Relaxed structures from a DFT study of Co on S's site in free-standing monolayer 2H-WS2

They can include metastable forms and reference structures, such as a clean host or a free molecule. Learned potentials proposed many of the starting structures, and made any amorphous part.

A slab (CoS71W36, charge +2, net moment 3 μB), relaxed in r2SCAN+rVV10:
108
Lattice="19.0199 0 0 -9.5099 16.4717 0 0 0 19" pbc="T T F"
S -0.002 1.828 7.745
S 3.168 1.844 7.835
S 15.838 1.841 7.817
S -1.596 4.587 7.815
S 1.597 4.565 7.835
S -7.921 15.54 7.817
S 7.929 15.541 7.818
S 6.336 1.84 7.894
S 9.509 1.837 7.905
S 12.681 1.84 7.891
S 4.756 4.576 7.895
S 7.924 4.578 7.91
S 11.092 4.578 7.906
S 14.258 4.577 7.884
S -3.177 7.32 7.883
S 0.003 7.328 7.871
S 3.177 7.311 7.895
S 6.342 7.317 7.91
S 9.507 7.319 7.913
S 12.675 7.32 7.903
S -4.76 10.063 7.897
S -1.586 10.067 7.889
S 1.592 10.065 7.893
S 4.761 10.061 7.905
S 7.926 10.062 7.907
S 11.092 10.062 7.903
S -6.344 12.806 7.884
S -3.169 12.809 7.889
S 0.003 12.812 7.893
S 3.176 12.808 7.893
S 6.35 12.807 7.892
S 9.508 12.804 7.885
S -4.747 15.555 7.87
S -1.582 15.562 7.892
S 1.586 15.561 7.893
S 4.749 15.552 7.871
W 0.003 0.04 9.325
W -1.55 2.728 9.324
W 3.148 0.013 9.398
W 6.332 0.004 9.446
W 12.69 0.007 9.445
W 15.876 0.015 9.393
W 1.531 2.713 9.356
W 4.731 2.743 9.446
W 14.288 2.746 9.438
W -3.162 5.477 9.431
W 0 5.463 9.398
W 3.157 5.47 9.446
W -1.585 8.228 9.441
W 1.585 8.225 9.446
W -7.933 13.739 9.432
W -4.761 13.73 9.441
W 4.767 13.731 9.445
W 7.938 13.747 9.439
W 9.513 0.003 9.458
W 7.918 2.747 9.466
W 11.101 2.746 9.464
W 6.333 5.486 9.469
W 9.51 5.489 9.473
W 12.683 5.489 9.461
W -4.752 8.231 9.457
W 4.753 8.228 9.466
W 7.924 8.236 9.473
W 11.094 8.235 9.469
W -6.343 10.985 9.457
W -3.172 10.979 9.452
W 0.003 10.978 9.45
W 3.174 10.981 9.458
W 6.344 10.985 9.464
W 9.511 10.985 9.462
W -1.586 13.73 9.45
W 1.59 13.728 9.452
S 3.08 1.817 10.967
S 6.314 1.827 11.013
S 9.511 1.829 11.022
S 12.708 1.831 11.01
S 15.946 1.82 10.96
S -1.542 4.511 10.95
S 1.529 4.502 10.967
S 4.734 4.563 11.017
S 7.919 4.571 11.031
S 11.103 4.572 11.028
S 14.286 4.567 11.006
S -3.157 7.301 11.004
S -0.002 7.286 10.986
S 3.154 7.299 11.013
S 6.334 7.316 11.031
S 9.511 7.321 11.033
S 12.688 7.318 11.024
S -4.753 10.066 11.015
S -1.583 10.057 11.007
S 1.584 10.057 11.011
S 4.755 10.067 11.023
S 7.927 10.074 11.028
S 11.097 10.073 11.024
S -6.35 12.832 11.004
S -3.177 12.816 11.007
S 0.001 12.811 11.01
S 3.18 12.819 11.012
S 6.355 12.835 11.01
S 9.514 12.833 11.007
S -7.957 15.625 10.951
S -4.784 15.571 10.986
S -1.593 15.559 11.011
S 1.597 15.561 11.011
S 4.789 15.576 10.986
S 7.965 15.646 10.96
Co -0.109 1.771 11.255

A slab (CoS71W36, charge +1, net moment 2 μB), relaxed in r2SCAN+rVV10:
108
Lattice="19.0199 0 0 -9.5099 16.4717 0 0 0 19" pbc="T T F"
S 0.001 1.829 7.751
S 3.174 1.843 7.838
S 15.837 1.84 7.823
S -1.597 4.587 7.822
S 1.599 4.571 7.837
S -7.922 15.54 7.826
S 7.93 15.54 7.827
S 6.338 1.839 7.898
S 9.509 1.836 7.907
S 12.679 1.839 7.894
S 4.759 4.577 7.898
S 7.925 4.578 7.912
S 11.091 4.578 7.909
S 14.257 4.578 7.888
S -3.177 7.321 7.889
S 0.003 7.33 7.876
S 3.177 7.314 7.898
S 6.342 7.319 7.913
S 9.508 7.319 7.915
S 12.675 7.32 7.906
S -4.759 10.063 7.902
S -1.586 10.067 7.893
S 1.591 10.066 7.897
S 4.761 10.062 7.908
S 7.926 10.061 7.911
S 11.092 10.062 7.907
S -6.343 12.805 7.89
S -3.169 12.809 7.894
S 0.002 12.812 7.897
S 3.173 12.808 7.897
S 6.348 12.806 7.896
S 9.509 12.803 7.891
S -4.745 15.553 7.877
S -1.582 15.56 7.896
S 1.584 15.56 7.896
S 4.748 15.551 7.876
W 0.002 0.041 9.336
W -1.55 2.727 9.33
W 3.148 0.012 9.405
W 15.875 0.014 9.401
W 1.538 2.718 9.356
W 14.286 2.745 9.443
W -3.161 5.477 9.438
W 0 5.464 9.403
W -1.585 8.229 9.448
W -7.931 13.739 9.44
W -4.761 13.729 9.449
W 7.936 13.744 9.446
W 6.335 0.004 9.453
W 9.511 0.002 9.463
W 12.688 0.005 9.451
W 4.734 2.744 9.45
W 7.919 2.746 9.471
W 11.101 2.746 9.469
W 3.159 5.472 9.45
W 6.336 5.488 9.473
W 9.509 5.489 9.478
W 12.683 5.489 9.467
W -4.753 8.231 9.464
W 1.586 8.228 9.452
W 4.753 8.23 9.472
W 7.924 8.235 9.478
W 11.095 8.235 9.475
W -6.342 10.984 9.465
W -3.171 10.98 9.459
W 0.001 10.978 9.458
W 3.173 10.98 9.464
W 6.344 10.984 9.47
W 9.51 10.983 9.468
W -1.586 13.728 9.458
W 1.589 13.728 9.459
W 4.764 13.73 9.452
S 3.085 1.819 10.973
S 6.317 1.827 11.021
S 9.511 1.829 11.03
S 12.706 1.83 11.017
S 15.942 1.821 10.965
S -1.541 4.51 10.959
S 1.532 4.506 10.972
S 4.737 4.564 11.023
S 7.92 4.571 11.038
S 11.102 4.572 11.035
S 14.284 4.567 11.013
S -3.158 7.301 11.013
S -0.002 7.287 10.993
S 3.156 7.301 11.021
S 6.334 7.317 11.039
S 9.511 7.32 11.041
S 12.687 7.317 11.032
S -4.753 10.066 11.025
S -1.583 10.057 11.017
S 1.583 10.058 11.021
S 4.754 10.066 11.031
S 7.926 10.072 11.037
S 11.097 10.072 11.033
S -6.349 12.829 11.014
S -3.176 12.816 11.018
S 0.001 12.811 11.02
S 3.178 12.818 11.021
S 6.353 12.833 11.019
S 9.513 12.83 11.016
S -7.957 15.624 10.961
S -4.783 15.571 10.995
S -1.592 15.558 11.02
S 1.596 15.56 11.02
S 4.787 15.575 10.993
S 7.963 15.641 10.967
Co -0.08 1.797 11.249

A slab (CoS71W36, net moment 1 μB), relaxed in r2SCAN+rVV10:
108
Lattice="19.0199 0 0 -9.5099 16.4717 0 0 0 19" pbc="T T F"
S 0 1.837 7.837
S 3.2 1.827 7.867
S 6.349 1.832 7.933
S 9.51 1.832 7.945
S 12.673 1.833 7.933
S 15.824 1.828 7.87
S -1.594 4.587 7.882
S 1.593 4.59 7.879
S 4.762 4.581 7.932
S 7.928 4.579 7.948
S 11.093 4.579 7.948
S 14.259 4.581 7.933
S -3.174 7.322 7.941
S 0 7.325 7.934
S 3.175 7.323 7.941
S -1.586 10.064 7.948
S 1.587 10.065 7.947
S -6.344 12.809 7.945
S -3.169 12.805 7.946
S 0 12.807 7.947
S 3.169 12.805 7.944
S 6.345 12.809 7.943
S 9.511 12.812 7.943
S -7.921 15.547 7.887
S -4.741 15.547 7.923
S 4.742 15.547 7.922
S 7.922 15.547 7.886
S -1.58 15.553 7.941
S 1.581 15.553 7.94
S 6.343 7.325 7.952
S 9.51 7.325 7.957
S 12.677 7.325 7.953
S -4.758 10.066 7.955
S 4.759 10.066 7.953
S 7.927 10.068 7.956
S 11.094 10.069 7.957
W 0 0.046 9.412
W 1.592 2.724 9.394
W 17.431 2.722 9.401
W 3.164 0.011 9.455
W 6.34 0.002 9.495
W 9.51 -0.001 9.505
W 12.681 0.001 9.494
W 15.856 0.011 9.455
W 4.748 2.742 9.482
W 7.923 2.745 9.507
W 11.098 2.745 9.506
W 14.273 2.743 9.482
W -3.164 5.478 9.487
W -0.001 5.463 9.462
W 3.164 5.478 9.486
W 6.339 5.49 9.508
W 9.51 5.491 9.515
W 12.681 5.49 9.508
W -4.753 8.232 9.514
W -1.585 8.228 9.504
W 1.586 8.228 9.503
W 4.753 8.233 9.513
W 7.925 8.238 9.519
W 11.095 8.239 9.52
W -6.342 10.987 9.517
W -3.17 10.979 9.513
W 0 10.977 9.51
W 3.171 10.979 9.512
W 6.342 10.987 9.515
W 9.51 10.989 9.516
W -7.93 13.746 9.495
W -4.757 13.728 9.501
W -1.585 13.725 9.507
W 1.586 13.725 9.506
W 4.758 13.728 9.499
W 7.93 13.745 9.493
S 3.113 1.825 11.016
S 15.906 1.824 11.018
S -1.554 4.504 11.017
S 1.554 4.503 11.015
S 0 7.286 11.049
S -7.951 15.636 11.02
S -4.773 15.571 11.044
S 4.774 15.57 11.043
S 7.952 15.633 11.017
S 6.324 1.83 11.058
S 9.511 1.829 11.069
S 12.697 1.83 11.057
S 4.743 4.565 11.055
S 7.921 4.572 11.073
S 11.099 4.572 11.073
S 14.277 4.565 11.055
S -3.161 7.3 11.065
S 3.161 7.3 11.064
S 6.336 7.317 11.077
S 9.51 7.321 11.081
S 12.684 7.317 11.077
S -4.754 10.066 11.077
S -1.583 10.056 11.072
S 1.585 10.057 11.071
S 4.755 10.066 11.076
S 7.925 10.074 11.08
S 11.095 10.074 11.081
S -6.348 12.833 11.067
S -3.174 12.815 11.07
S 0.001 12.811 11.07
S 3.175 12.816 11.068
S 6.349 12.833 11.065
S 9.51 12.836 11.065
S -1.59 15.559 11.065
S 1.591 15.559 11.065
Co 0.011 1.82 11.163

A slab (CoS71W36, net moment 3 μB), relaxed in r2SCAN+rVV10:
108
Lattice="19.0199 0 0 -9.5099 16.4717 0 0 0 19" pbc="T T F"
S 0.001 1.843 7.78
S 3.224 1.815 7.815
S 15.798 1.815 7.816
S -1.597 4.589 7.838
S 1.598 4.591 7.837
S 6.36 1.828 7.89
S 9.511 1.829 7.905
S 12.661 1.828 7.89
S 4.767 4.585 7.894
S 7.931 4.583 7.913
S 11.091 4.583 7.914
S 14.254 4.585 7.895
S -3.178 7.317 7.912
S 0 7.323 7.896
S 3.179 7.318 7.911
S 6.346 7.33 7.925
S 9.511 7.332 7.931
S 12.675 7.33 7.926
S -4.762 10.066 7.929
S -1.588 10.059 7.918
S 1.589 10.059 7.917
S 4.763 10.066 7.929
S 7.93 10.075 7.936
S 11.091 10.075 7.936
S -6.352 12.815 7.922
S -3.17 12.799 7.914
S 0 12.799 7.913
S 3.171 12.799 7.914
S 6.353 12.815 7.921
S 9.51 12.821 7.928
S -4.74 15.539 7.885
S -1.578 15.545 7.901
S 1.579 15.545 7.901
S 4.74 15.539 7.885
S -7.941 15.563 7.873
S 7.942 15.563 7.873
W 1.615 2.702 9.326
W 17.406 2.7 9.329
W 3.173 0.013 9.418
W 15.848 0.013 9.418
W 0 0.094 9.408
W 4.76 2.739 9.435
W 14.262 2.738 9.436
W 0.001 5.457 9.418
W 3.164 5.469 9.449
W 7.927 2.744 9.467
W 11.094 2.744 9.468
W 6.342 5.49 9.474
W 9.511 5.493 9.483
W 12.68 5.49 9.475
W 15.857 5.468 9.45
W -4.753 8.23 9.487
W -1.585 8.22 9.471
W 1.586 8.221 9.47
W 4.754 8.23 9.487
W 7.926 8.242 9.495
W 11.095 8.242 9.496
W -6.343 10.991 9.494
W -3.17 10.975 9.484
W 0 10.97 9.479
W 3.171 10.975 9.484
W 6.344 10.991 9.493
W 9.51 10.997 9.498
W -4.756 13.728 9.47
W -1.585 13.72 9.472
W 1.585 13.72 9.472
W 4.756 13.728 9.47
W -7.933 13.758 9.477
W 7.934 13.758 9.477
W -3.166 16.47 9.454
W 0 16.467 9.466
W 3.167 16.469 9.454
S 3.134 1.821 10.973
S 6.329 1.827 11.016
S 9.51 1.825 11.03
S 12.691 1.827 11.016
S 15.886 1.821 10.974
S -1.54 4.471 10.973
S 1.542 4.471 10.972
S 4.745 4.557 11.015
S 7.922 4.569 11.038
S 11.099 4.569 11.039
S 14.276 4.557 11.016
S -3.158 7.288 11.033
S 0.001 7.274 11.011
S 3.159 7.288 11.032
S 6.336 7.313 11.049
S 12.684 7.313 11.049
S -1.582 10.049 11.04
S 1.583 10.049 11.04
S 4.754 10.064 11.05
S -6.346 12.84 11.042
S -3.171 12.814 11.038
S 0 12.806 11.036
S 3.172 12.814 11.038
S 6.347 12.84 11.042
S 9.51 12.847 11.049
S -4.767 15.572 11.007
S -1.588 15.557 11.027
S 1.589 15.557 11.027
S 4.767 15.572 11.008
S -7.946 15.655 10.998
S 7.946 15.654 10.998
S 9.51 7.32 11.055
S -4.753 10.064 11.05
S 7.925 10.076 11.059
S 11.096 10.077 11.059
Co 0.003 2.037 11.22

A slab (CoS71W36, charge +1, net moment 2 μB), relaxed in HSE06:
108
Lattice="18.9535 0 0 -9.4768 16.4142 0 0 0 19" pbc="T T F"
S 0 1.822 7.72
S 3.159 1.839 7.797
S 15.787 1.837 7.785
S -1.594 4.565 7.782
S 1.593 4.553 7.793
S 14.208 4.561 7.846
S -3.166 7.294 7.843
S 0.002 7.303 7.829
S 3.166 7.289 7.85
S -1.581 10.033 7.845
S 1.584 10.032 7.848
S -6.323 12.761 7.845
S -3.159 12.765 7.847
S 0.001 12.768 7.849
S 3.162 12.765 7.849
S 6.326 12.762 7.849
S 9.476 12.759 7.846
S -7.901 15.487 7.787
S -4.732 15.501 7.834
S 4.733 15.5 7.832
S 7.906 15.488 7.787
S 6.314 1.833 7.854
S 9.476 1.83 7.862
S 12.637 1.833 7.85
S 4.742 4.56 7.853
S 7.897 4.561 7.866
S 11.053 4.561 7.864
S 6.32 7.293 7.865
S 9.475 7.293 7.868
S 12.631 7.294 7.86
S -4.743 10.028 7.855
S 4.744 10.027 7.859
S 7.898 10.026 7.863
S 11.053 10.027 7.861
S -1.578 15.507 7.851
S 1.579 15.507 7.85
W 0.002 0.039 9.297
W -1.544 2.719 9.293
W 1.534 2.711 9.312
W 3.134 0.013 9.36
W 6.311 0.004 9.404
W 9.477 0.002 9.413
W 12.644 0.005 9.401
W 15.821 0.014 9.355
W 4.716 2.735 9.404
W 7.891 2.736 9.421
W 11.062 2.737 9.419
W 14.237 2.737 9.397
W -0.001 5.445 9.355
W -3.152 5.458 9.39
W 3.148 5.454 9.4
W 6.313 5.469 9.423
W 9.476 5.47 9.427
W 12.638 5.469 9.417
W -4.737 8.203 9.413
W -1.58 8.2 9.396
W 1.58 8.2 9.399
W 4.736 8.202 9.418
W 7.896 8.206 9.426
W 11.056 8.206 9.423
W -6.321 10.945 9.414
W -3.16 10.942 9.407
W 0.001 10.941 9.405
W 3.161 10.942 9.411
W 6.321 10.946 9.417
W 9.477 10.945 9.417
W -7.905 13.69 9.393
W -4.745 13.681 9.399
W -1.581 13.68 9.406
W 1.583 13.681 9.407
W 4.747 13.683 9.401
W 7.908 13.694 9.396
S 3.074 1.813 10.923
S 15.883 1.815 10.917
S -1.538 4.501 10.909
S 1.53 4.498 10.919
S -0.002 7.264 10.937
S -4.767 15.516 10.942
S 4.769 15.52 10.939
S -7.929 15.566 10.913
S 7.931 15.576 10.916
S 6.295 1.821 10.967
S 9.477 1.822 10.975
S 12.66 1.823 10.963
S 4.72 4.551 10.969
S 7.892 4.556 10.983
S 11.062 4.557 10.981
S 14.232 4.553 10.961
S -3.147 7.279 10.958
S 3.145 7.278 10.964
S 6.312 7.293 10.982
S 9.477 7.295 10.985
S 12.642 7.293 10.977
S -4.736 10.031 10.969
S -1.578 10.023 10.96
S 1.578 10.023 10.962
S 4.737 10.032 10.973
S 7.897 10.037 10.98
S 11.057 10.036 10.978
S -6.327 12.783 10.96
S -3.165 12.771 10.962
S 0.001 12.767 10.963
S 3.167 12.773 10.963
S 6.329 12.786 10.963
S 9.478 12.783 10.962
S -1.587 15.504 10.965
S 1.589 15.505 10.964
Co -0.058 1.794 11.28

A slab (CoS71W36, net moment 1 μB), relaxed in HSE06:
108
Lattice="18.9535 0 0 -9.4768 16.4142 0 0 0 19" pbc="T T F"
S 0 1.83 7.794
S 3.188 1.821 7.815
S 15.766 1.821 7.818
S -1.588 4.573 7.829
S 1.588 4.575 7.827
S -7.898 15.495 7.837
S 7.897 15.495 7.838
S 6.327 1.826 7.878
S 9.477 1.825 7.89
S 12.627 1.826 7.879
S 4.746 4.566 7.877
S 7.901 4.564 7.893
S 11.054 4.563 7.894
S 14.208 4.565 7.879
S -3.164 7.297 7.887
S 0 7.299 7.879
S 3.164 7.297 7.885
S 6.321 7.3 7.897
S 9.477 7.3 7.902
S 12.633 7.3 7.898
S -4.742 10.031 7.899
S -1.581 10.029 7.893
S 1.581 10.03 7.892
S 4.742 10.031 7.899
S 7.899 10.034 7.902
S 11.055 10.034 7.902
S -6.323 12.765 7.89
S -3.158 12.761 7.89
S 0 12.762 7.892
S 3.158 12.761 7.89
S 6.323 12.765 7.89
S 9.477 12.768 7.89
S -4.727 15.494 7.868
S -1.575 15.499 7.885
S 1.576 15.499 7.886
S 4.727 15.494 7.87
W 1.59 2.714 9.337
W 17.365 2.714 9.341
W 0 0.043 9.363
W 3.152 0.011 9.397
W 6.318 0.002 9.434
W 9.477 -0.001 9.446
W 12.636 0.002 9.436
W 15.802 0.011 9.399
W 4.732 2.733 9.422
W 7.896 2.736 9.447
W 11.058 2.736 9.448
W 14.222 2.733 9.425
W 0 5.445 9.404
W -3.153 5.459 9.428
W 3.154 5.46 9.427
W 6.318 5.471 9.448
W 12.637 5.471 9.45
W -1.58 8.199 9.444
W 1.58 8.199 9.443
W -7.903 13.697 9.437
W -4.741 13.681 9.44
W -1.58 13.678 9.447
W 1.58 13.678 9.447
W 4.741 13.681 9.441
W 7.903 13.696 9.438
W 9.477 5.473 9.456
W -4.737 8.204 9.455
W 4.737 8.204 9.454
W 7.897 8.21 9.46
W 11.057 8.21 9.46
W -6.32 10.949 9.457
W -3.159 10.941 9.453
W 0 10.938 9.451
W 3.159 10.941 9.453
W 6.32 10.949 9.457
W 9.477 10.951 9.458
S 3.108 1.818 10.955
S 6.303 1.823 10.993
S 9.477 1.823 11.005
S 12.65 1.823 10.995
S 15.846 1.818 10.957
S -1.55 4.491 10.954
S 1.552 4.491 10.952
S 4.727 4.549 10.99
S 14.227 4.55 10.992
S 7.893 4.556 11.009
S 11.06 4.557 11.01
S -3.15 7.275 11.001
S 0 7.262 10.984
S 3.151 7.275 11
S 6.314 7.291 11.012
S 9.477 7.296 11.017
S 12.64 7.292 11.013
S -4.738 10.031 11.012
S -1.578 10.021 11.007
S 1.578 10.021 11.007
S 4.738 10.031 11.012
S 7.897 10.038 11.017
S 11.056 10.038 11.017
S -6.325 12.787 11.003
S -3.163 12.771 11.005
S 0 12.766 11.006
S 3.163 12.771 11.005
S 6.325 12.787 11.003
S 9.477 12.789 11.004
S -4.756 15.517 10.979
S -1.585 15.505 11
S 1.585 15.505 11.001
S 4.756 15.516 10.981
S -7.919 15.574 10.961
S 7.92 15.572 10.961
Co 0.005 1.802 11.206

A slab (CoS71W36, net moment 3 μB), relaxed in HSE06:
108
Lattice="18.9535 0 0 -9.4768 16.4142 0 0 0 19" pbc="T T F"
S 0 1.838 7.754
S 3.207 1.814 7.784
S 15.746 1.814 7.784
S -1.591 4.574 7.806
S 1.591 4.573 7.807
S -7.916 15.509 7.836
S -4.725 15.488 7.848
S 4.725 15.488 7.848
S 7.916 15.509 7.837
S 6.335 1.824 7.854
S 9.477 1.824 7.867
S 12.618 1.824 7.854
S 4.749 4.57 7.859
S 7.902 4.567 7.876
S 11.052 4.567 7.876
S 14.205 4.57 7.859
S -3.167 7.293 7.874
S 0 7.296 7.861
S 3.167 7.293 7.874
S 6.323 7.305 7.887
S 9.477 7.306 7.892
S 12.63 7.305 7.886
S -4.746 10.032 7.89
S -1.582 10.025 7.879
S 1.583 10.025 7.879
S 4.746 10.032 7.89
S 7.902 10.04 7.896
S 11.052 10.04 7.896
S -6.33 12.771 7.882
S -3.16 12.756 7.875
S 0 12.756 7.874
S 3.16 12.756 7.875
S 6.331 12.771 7.883
S 9.477 12.777 7.889
S -1.574 15.493 7.863
S 1.574 15.493 7.863
W 1.608 2.694 9.297
W 17.346 2.694 9.296
W 3.159 0.014 9.378
W 6.321 -0.001 9.412
W 12.633 -0.001 9.412
W 15.795 0.015 9.378
W 0.001 0.088 9.367
W 4.742 2.731 9.397
W 7.899 2.735 9.425
W 11.055 2.736 9.426
W 14.212 2.731 9.397
W 0 5.439 9.381
W 3.154 5.452 9.411
W 6.319 5.472 9.433
W 9.477 5.475 9.44
W 12.634 5.472 9.433
W 15.8 5.452 9.41
W -4.737 8.203 9.444
W -1.58 8.194 9.429
W 1.58 8.194 9.429
W 4.738 8.203 9.444
W -3.159 10.939 9.44
W 0 10.934 9.436
W 3.16 10.939 9.44
W -6.321 10.953 9.449
W 6.322 10.953 9.449
W -7.906 13.709 9.434
W -4.74 13.681 9.426
W -1.579 13.674 9.428
W 1.58 13.674 9.429
W 4.74 13.681 9.427
W 7.906 13.709 9.434
W 0 16.411 9.423
W 7.898 8.214 9.451
W 11.056 8.214 9.451
W 9.477 10.958 9.454
S 3.126 1.815 10.933
S 15.828 1.815 10.933
S -1.542 4.466 10.931
S 1.542 4.465 10.931
S 6.308 1.821 10.971
S 9.477 1.82 10.983
S 12.646 1.821 10.971
S 4.73 4.543 10.971
S 14.224 4.544 10.971
S 7.895 4.554 10.991
S 11.059 4.554 10.992
S -3.149 7.267 10.986
S 0 7.252 10.966
S 3.149 7.267 10.986
S 6.315 7.29 11.001
S 9.477 7.295 11.006
S 12.639 7.29 11.001
S -4.737 10.031 11.001
S -1.577 10.016 10.993
S 1.578 10.016 10.993
S 4.737 10.031 11.002
S 7.897 10.042 11.011
S 11.057 10.042 11.011
S -6.323 12.794 10.994
S -3.161 12.771 10.989
S 0 12.764 10.988
S 3.161 12.771 10.99
S 6.324 12.794 10.994
S 9.477 12.8 11.001
S -4.75 15.518 10.961
S -1.583 15.504 10.979
S 1.583 15.504 10.979
S 4.751 15.519 10.961
S -7.916 15.596 10.952
S 7.917 15.596 10.952
Co 0 2.011 11.246

A slab (CoS71W36, charge +2, net moment 1 μB), relaxed in HSE06:
108
Lattice="18.9535 0 0 -9.4768 16.4142 0 0 0 19" pbc="T T F"
S -0.001 1.823 7.715
S 3.155 1.843 7.793
S 6.316 1.832 7.844
S 12.639 1.837 7.839
S 15.79 1.836 7.773
S 1.595 4.545 7.793
S -1.591 4.567 7.774
S 4.737 4.558 7.844
S 14.208 4.559 7.835
S -3.161 7.292 7.831
S 0.001 7.299 7.82
S 3.166 7.288 7.844
S 12.632 7.297 7.849
S -4.745 10.027 7.843
S -1.58 10.035 7.836
S 1.589 10.028 7.838
S 11.057 10.026 7.849
S -6.321 12.765 7.832
S -3.155 12.764 7.836
S 0 12.766 7.838
S 3.164 12.768 7.838
S 6.331 12.762 7.839
S 9.474 12.759 7.835
S -7.896 15.488 7.775
S -4.735 15.5 7.821
S -1.577 15.511 7.839
S 1.584 15.505 7.838
S 4.734 15.499 7.823
S 7.906 15.491 7.773
S 9.474 1.829 7.851
S 7.896 4.565 7.857
S 11.057 4.56 7.852
S 6.323 7.29 7.856
S 9.472 7.292 7.857
S 4.742 10.025 7.85
S 7.898 10.03 7.852
W 0.004 0.035 9.285
W 15.823 0.015 9.346
W -1.547 2.721 9.285
W 1.527 2.705 9.318
W 0.005 5.444 9.35
W 3.138 0.017 9.351
W 6.306 0 9.393
W 9.485 -0.001 9.402
W 12.644 0.012 9.391
W 4.721 2.733 9.396
W 7.892 2.743 9.411
W 11.058 2.734 9.408
W 14.242 2.734 9.387
W 3.149 5.457 9.395
W 6.307 5.464 9.415
W 9.483 5.467 9.416
W 12.639 5.475 9.406
W 15.799 5.458 9.381
W -4.729 8.2 9.402
W -1.579 8.204 9.387
W 1.574 8.196 9.392
W 4.743 8.198 9.41
W 7.897 8.214 9.416
W 11.051 8.204 9.413
W -3.166 10.938 9.396
W 0.009 10.937 9.395
W 3.162 10.95 9.402
W 6.318 10.944 9.408
W 9.482 10.943 9.407
W -6.319 10.953 9.402
W -4.74 13.68 9.388
W -1.58 13.688 9.395
W 1.579 13.678 9.396
W 4.754 13.679 9.391
W 7.91 13.702 9.387
W 11.047 13.688 9.382
S 3.079 1.813 10.919
S 15.885 1.814 10.912
S -1.54 4.505 10.901
S 1.531 4.496 10.918
S -0.005 7.264 10.932
S -1.577 10.026 10.95
S -4.767 15.513 10.933
S 4.769 15.519 10.929
S -7.925 15.564 10.902
S 7.934 15.584 10.912
S 6.299 1.819 10.958
S 9.476 1.82 10.965
S 12.661 1.827 10.954
S 4.719 4.548 10.964
S 7.893 4.559 10.974
S 11.066 4.555 10.971
S 14.23 4.552 10.952
S -3.144 7.278 10.95
S 3.145 7.281 10.957
S 6.316 7.291 10.974
S 9.476 7.294 10.975
S 12.643 7.297 10.966
S -4.739 10.03 10.959
S 1.582 10.022 10.954
S 4.735 10.031 10.965
S 7.899 10.041 10.971
S 11.062 10.036 10.967
S -6.325 12.787 10.951
S -3.161 12.77 10.95
S -0.001 12.765 10.953
S 3.168 12.777 10.955
S 6.334 12.786 10.954
S 9.478 12.782 10.953
S -1.585 15.508 10.955
S 1.594 15.504 10.955
Co -0.109 1.759 11.285

A slab (CoS71W36, charge -1, net moment 2 μB), relaxed in r2SCAN+rVV10:
108
Lattice="19.0199 0 0 -9.5099 16.4717 0 0 0 19" pbc="T T F"
S 0 1.849 7.87
S 3.235 1.812 7.865
S 6.365 1.826 7.936
S 12.656 1.826 7.937
S 15.786 1.812 7.866
S -1.594 4.588 7.901
S 1.595 4.591 7.898
S 4.77 4.585 7.939
S 14.252 4.585 7.941
S -4.732 15.539 7.931
S -1.576 15.542 7.949
S 1.576 15.542 7.949
S 4.731 15.538 7.93
S -7.926 15.565 7.921
S 7.925 15.563 7.919
S 9.511 1.826 7.951
S 7.932 4.582 7.957
S 11.09 4.582 7.958
S -3.175 7.322 7.958
S 0 7.311 7.957
S 3.176 7.324 7.956
S 6.346 7.333 7.968
S 9.511 7.334 7.974
S 12.676 7.332 7.969
S -4.76 10.068 7.975
S -1.586 10.057 7.968
S 1.586 10.057 7.967
S 4.76 10.069 7.974
S 7.929 10.08 7.979
S 11.092 10.08 7.979
S -6.347 12.817 7.966
S -3.167 12.798 7.962
S 0 12.796 7.962
S 3.167 12.798 7.961
S 6.347 12.816 7.965
S 9.511 12.828 7.972
W 1.652 2.703 9.397
W 17.37 2.697 9.401
W 3.192 0.016 9.469
W 15.827 0.013 9.469
W -0.004 0.081 9.468
W 4.769 2.736 9.482
W 7.93 2.743 9.513
W 11.091 2.743 9.514
W 14.252 2.735 9.484
W 0.002 5.451 9.483
W 3.17 5.477 9.495
W 6.345 5.492 9.516
W 9.511 5.495 9.526
W 12.677 5.491 9.518
W 15.852 5.476 9.497
W -4.753 8.233 9.532
W -1.584 8.221 9.523
W 1.585 8.221 9.522
W 4.754 8.234 9.53
W 7.926 8.246 9.537
W 11.095 8.245 9.538
W -6.341 10.993 9.538
W -3.168 10.975 9.532
W 0 10.97 9.53
W 3.168 10.975 9.531
W 6.342 10.993 9.537
W 9.51 11.001 9.54
W -4.751 13.728 9.517
W -1.583 13.719 9.521
W 1.583 13.719 9.521
W 4.751 13.727 9.516
W -7.927 13.76 9.519
W 7.927 13.759 9.519
W -3.16 16.467 9.502
W 0 16.465 9.514
W 3.161 16.467 9.502
S 3.151 1.822 11.036
S 15.869 1.818 11.038
S -1.57 4.48 11.025
S 1.573 4.481 11.025
S -7.937 15.653 11.046
S 7.934 15.651 11.047
S 6.336 1.826 11.064
S 9.51 1.825 11.076
S 12.684 1.825 11.065
Co -0.001 1.903 11.135
S 4.751 4.56 11.058
S 7.924 4.571 11.081
S 11.097 4.571 11.082
S 14.27 4.559 11.06
S -3.162 7.292 11.082
S 0.001 7.273 11.066
S 3.164 7.293 11.08
S 6.339 7.316 11.09
S 9.51 7.323 11.096
S 12.683 7.316 11.091
S -1.583 10.049 11.091
S 1.584 10.049 11.091
S -4.754 10.066 11.096
S 4.755 10.066 11.095
S 7.925 10.08 11.1
S 11.095 10.08 11.101
S -6.345 12.841 11.087
S -3.17 12.813 11.086
S 0 12.805 11.086
S 3.17 12.812 11.086
S 6.345 12.84 11.086
S 9.51 12.852 11.089
S -4.757 15.569 11.058
S -1.586 15.555 11.076
S 1.586 15.555 11.076
S 4.757 15.568 11.058
